Relaxed structures from a DFT study of SiH3OH adsorbed on Si-terminated Mo5Si3(110)

They can include metastable forms and reference structures, such as a clean host or a free molecule. Learned potentials proposed many of the starting structures, and made any amorphous part.

A slab (H4Mo30OSi25), relaxed in rev-vdW-DF2 with the first 21 atoms held:
60
Lattice="10.0396 0 0 -0.743 10.012 0 0 0 22.5" pbc="T T F"
Si 9.141 0.834 6
Si 7.344 2.503 6
Si 5.547 4.172 6
Si 3.75 5.84 6
Si 1.953 7.509 6
Si 0.156 9.178 6
Mo 6.842 0.161 7.01
Mo 1.4 1.508 7.01
Mo 3.248 3.498 7.01
Mo 7.846 4.845 7.01
Mo -0.346 6.835 7.01
Mo 4.251 8.183 7.01
Si 4.121 0.834 7.129
Si 0.527 4.172 7.129
Si 6.973 7.509 7.129
Mo 8.93 2.409 8.058
Mo 5.758 2.597 8.058
Mo 5.335 5.746 8.058
Mo 2.164 5.935 8.058
Mo 1.741 9.083 8.058
Mo 8.61 9.272 8.058
Si 0.775 0.829 9.376
Si 7.459 0.818 9.396
Mo 3.236 1.653 9.418
Mo 1.407 3.349 9.425
Si 3.867 4.176 9.373
Si 7.224 4.171 9.374
Mo -0.354 4.994 9.427
Mo 7.858 6.689 9.414
Si 0.278 7.514 9.378
Si 3.633 7.524 9.397
Mo 5.011 0.015 9.465
Mo 6.08 8.328 9.461
Mo 8.93 2.41 10.713
Mo 5.755 2.579 10.725
Mo 5.332 5.767 10.733
Mo 2.161 5.931 10.714
Mo 1.779 9.071 10.741
Mo 8.572 9.287 10.741
Mo 1.428 1.512 11.719
Mo 3.239 3.46 11.715
Mo 7.858 4.884 11.719
Mo -0.376 6.83 11.722
Si 4.096 0.846 11.812
Si 0.529 4.17 11.829
Si 6.997 7.491 11.792
Mo 6.852 0.221 11.941
Mo 4.233 8.126 11.945
Si 5.548 4.168 12.727
Si 0.156 9.178 12.73
Si 9.209 0.872 12.796
Si 7.404 2.593 12.764
Si 3.697 5.75 12.774
Si 1.883 7.463 12.79
H 6.557 0.735 13.616
H 4.361 7.846 13.699
Si 5.263 9.188 14.108
H 7.127 8.028 14.679
O 6.376 8.478 15.106
H 4.315 9.809 15.075

A slab (H4Mo30OSi25), relaxed in rev-vdW-DF2 with the first 21 atoms held:
60
Lattice="10.0396 0 0 -0.743 10.012 0 0 0 22.5" pbc="T T F"
Si 9.141 0.834 6
Si 7.344 2.503 6
Si 5.547 4.172 6
Si 3.75 5.84 6
Si 1.953 7.509 6
Si 0.156 9.178 6
Mo 6.842 0.161 7.01
Mo 1.4 1.508 7.01
Mo 3.248 3.498 7.01
Mo 7.846 4.845 7.01
Mo -0.346 6.835 7.01
Mo 4.251 8.183 7.01
Si 4.121 0.834 7.129
Si 0.527 4.172 7.129
Si 6.973 7.509 7.129
Mo 8.93 2.409 8.058
Mo 5.758 2.597 8.058
Mo 5.335 5.746 8.058
Mo 2.164 5.935 8.058
Mo 1.741 9.083 8.058
Mo 8.61 9.272 8.058
Si 0.768 0.839 9.374
Si 7.454 0.826 9.396
Mo 3.238 1.657 9.417
Mo 1.413 3.355 9.425
Si 3.88 4.172 9.377
Si 7.215 4.172 9.376
Mo -0.358 4.989 9.426
Mo 7.855 6.688 9.415
Si 0.281 7.505 9.373
Si 3.642 7.518 9.395
Mo 5.003 0.008 9.465
Mo 6.091 8.338 9.464
Mo 8.932 2.41 10.715
Mo 5.774 2.56 10.74
Mo 5.32 5.784 10.744
Mo 2.164 5.934 10.713
Mo 1.757 9.088 10.725
Mo 8.587 9.271 10.735
Mo 1.439 1.521 11.715
Mo 3.246 3.471 11.719
Mo 7.849 4.877 11.717
Mo -0.387 6.821 11.714
Si 4.106 0.861 11.811
Si 0.529 4.171 11.827
Si 6.989 7.483 11.808
Mo 6.9 0.185 11.942
Mo 4.187 8.168 11.936
Si 5.547 4.171 12.729
Si 0.159 9.177 12.728
Si 9.228 0.897 12.777
Si 7.384 2.579 12.793
Si 3.718 5.772 12.798
Si 1.863 7.439 12.765
H 3.667 8.416 13.62
H 7.225 0.063 13.688
Si 5.166 9.116 14.074
H 5.22 0.017 15.043
O 5.989 7.982 14.976
H 6.012 8.122 15.936

A slab (H4Mo30OSi25), relaxed in rev-vdW-DF2 with the first 21 atoms held:
60
Lattice="10.0396 0 0 -0.743 10.012 0 0 0 22.5" pbc="T T F"
Si 9.141 0.834 6
Si 7.344 2.503 6
Si 5.547 4.172 6
Si 3.75 5.84 6
Si 1.953 7.509 6
Si 0.156 9.178 6
Mo 6.842 0.161 7.01
Mo 1.4 1.508 7.01
Mo 3.248 3.498 7.01
Mo 7.846 4.845 7.01
Mo -0.346 6.835 7.01
Mo 4.251 8.183 7.01
Si 4.121 0.834 7.129
Si 0.527 4.172 7.129
Si 6.973 7.509 7.129
Mo 8.93 2.409 8.058
Mo 5.758 2.597 8.058
Mo 5.335 5.746 8.058
Mo 2.164 5.935 8.058
Mo 1.741 9.083 8.058
Mo 8.61 9.272 8.058
Si 0.766 0.837 9.374
Si 7.455 0.827 9.396
Mo 3.237 1.657 9.416
Mo 1.411 3.354 9.423
Si 3.877 4.176 9.376
Si 7.219 4.174 9.376
Mo -0.357 4.991 9.427
Mo 7.854 6.689 9.415
Si 0.277 7.506 9.375
Si 3.639 7.522 9.394
Mo 5.006 0.011 9.468
Mo 6.089 8.337 9.464
Mo 8.934 2.408 10.715
Mo 5.765 2.573 10.731
Mo 5.323 5.785 10.746
Mo 2.167 5.935 10.715
Mo 1.753 9.088 10.719
Mo 8.574 9.277 10.743
Mo 1.432 1.519 11.714
Mo 3.242 3.471 11.716
Mo 7.854 4.881 11.719
Mo -0.386 6.822 11.718
Si 4.101 0.861 11.808
Si 0.532 4.168 11.827
Si 6.991 7.488 11.807
Mo 6.875 0.207 11.942
Mo 4.193 8.164 11.938
Si 5.549 4.167 12.729
Si 0.165 9.178 12.727
Si 9.219 0.877 12.793
Si 7.398 2.584 12.774
Si 3.724 5.767 12.802
Si 1.869 7.441 12.762
H 3.589 8.417 13.582
H 6.799 0.385 13.719
Si 5.162 9.055 14.078
O 6.156 8.01 14.906
H 4.4 9.816 15.125
H 6.159 8.089 15.874
